Relaxed surfaces of CaB2O4 (P21)

Miller indices refer to the conventional cell with roughly a = 7.2 Å, b = 7.7 Å, c = 4.5 Å, beta = 92.5°. A slab's termination, or an adsorbate's site, needn't be the most stable one. Unless it was free, the lattice is the bulk crystal's, which may come from another functional.

A (101) slab (24 B, 12 Ca and 48 O atoms), relaxed in r2SCAN:
84
Lattice="7.6407 0 0 0 8.7762 0 0 0 27.5067" pbc="T T F"
O 3.237 0.667 7.751
B 2.968 8.339 8.362
B 5.233 6.98 8.602
O 3.912 7.275 8.567
O 5.694 5.719 8.728
O 6.243 7.956 8.75
O 1.753 7.974 9.048
Ca 3.808 2.338 9.096
Ca 0.345 5.974 9.135
O 3.617 4.655 9.487
O 1.331 4.071 9.603
O 5.716 3.492 9.656
B 6.33 0.046 9.817
B 5.042 4.7 9.783
O 7.553 0.402 10.288
B 1.363 8.713 10.262
O 5.187 0.539 10.422
O 2.176 1.118 10.412
B 2.477 4.357 10.353
Ca 7.537 2.758 10.672
Ca 3.73 7.347 11.041
O 5.192 5.431 11.132
O 2.977 3.177 11.258
O 2.266 5.538 11.321
O 7.497 6.086 11.428
O 1.519 7.824 11.437
B 2.57 1.831 11.646
B 1.213 6.378 11.886
B 5.089 0.816 11.951
B 6.328 5.417 12.055
O 3.722 1.118 12.286
O 6.112 1.748 12.365
O 6.743 4.05 12.488
O 5.46 8.259 12.536
O 1.406 1.815 12.566
Ca 3.778 4.556 12.92
Ca 0.03 8.706 12.939
B 6.313 2.866 13.303
O 5.894 6.058 13.339
O 3.634 6.983 13.313
O 1.293 6.45 13.369
B 5.075 7.232 13.579
B 1.255 2.324 13.928
O 5.113 3.105 14.138
O 7.455 2.572 14.194
O 2.074 3.498 14.167
B 2.492 6.69 14.203
Ca 3.85 0.85 14.568
Ca 7.599 5 14.587
O 5.226 7.741 14.94
O 1.64 1.297 14.971
O 2.922 5.506 15.019
O 2.292 7.808 15.142
O 7.542 8.438 15.221
B 2.507 4.139 15.451
B 5.034 3.178 15.621
B 1.269 8.74 15.556
B 6.391 7.725 15.86
O 5.34 1.732 16.07
O 3.676 3.47 16.078
O 6.086 4.018 16.186
O 6.797 6.379 16.249
O 1.372 4.125 16.374
Ca 7.55 2.209 16.465
Ca 3.716 6.798 16.835
O 1.367 0.241 17.085
O 5.996 8.438 17.095
O 3.733 0.378 17.219
B 5.183 0.843 17.245
B 6.297 5.199 17.153
B 2.509 0.734 17.69
B 1.221 4.856 17.723
O 5.152 5.485 17.904
O 1.896 6.064 17.851
O 7.437 4.901 18.019
Ca 4.166 3.582 18.372
Ca 7.628 7.218 18.41
O 5.573 1.582 18.459
O 2.423 1.6 18.757
O 1.874 3.837 18.778
O 0.091 2.281 18.94
B 1.413 2.576 18.905
B 6.788 1.217 19.145
O 7.057 0.113 19.755

A (010) slab (16 B, 8 Ca and 32 O atoms), relaxed in r2SCAN with the first 24 atoms held:
56
Lattice="4.4422 0 0 -0.2775 7.3991 0 0 0 30.3946" pbc="T T F"
B 0.823 2.348 12.708
B 0.854 5.175 12.696
O 3.972 1.607 12.779
O 2.297 5.456 12.83
O 0.497 3.776 13.063
O 0.066 6.053 13.574
O 1.754 1.9 13.742
B 3.113 1.417 13.957
B 3.078 5.961 13.992
O 2.715 7.352 14.365
O 3.732 2.078 15.109
Ca 0.836 0.244 15.244
O 2.855 5.084 15.151
Ca 0.969 3.738 15.293
B 3.311 2.224 16.516
B 3.342 5.051 16.528
O 0.193 5.792 16.599
O 1.868 1.943 16.651
O 3.667 3.623 16.884
O 4.099 1.346 17.394
O 2.411 5.499 17.562
B 1.086 1.438 17.812
B 1.052 5.982 17.778
O 1.449 0.047 18.185
O 2.758 5.585 7.496
Ca 1.276 3.935 7.691
O 3.641 2.919 7.934
B 3.253 5.679 8.694
B 3.219 2.101 8.884
O 0.193 5.742 8.962
O 1.823 1.989 9.057
O 4.008 1.515 9.889
O 2.425 5.543 9.893
B 1.015 6.029 10.112
B 1.051 1.449 10.161
O 1.363 0.061 10.551
O 1.319 2.326 11.34
O 0.447 5.305 11.276
Ca 3.233 3.655 11.4
Ca 3.286 7.167 11.473
O 1.288 2.338 18.946
O 0.438 5.314 18.939
Ca 3.211 3.664 19.098
Ca 3.336 7.164 19.067
O 3.896 1.724 20.379
B 0.817 2.365 20.35
B 0.853 5.109 20.372
O 2.299 5.455 20.468
O 0.576 3.749 20.744
O 0.011 6.02 21.215
O 1.703 1.643 21.268
B 3.085 1.612 21.548
B 3.095 5.764 21.618
O 3.515 1.286 22.741
O 2.637 6.02 22.807
Ca 1.081 0.071 22.876
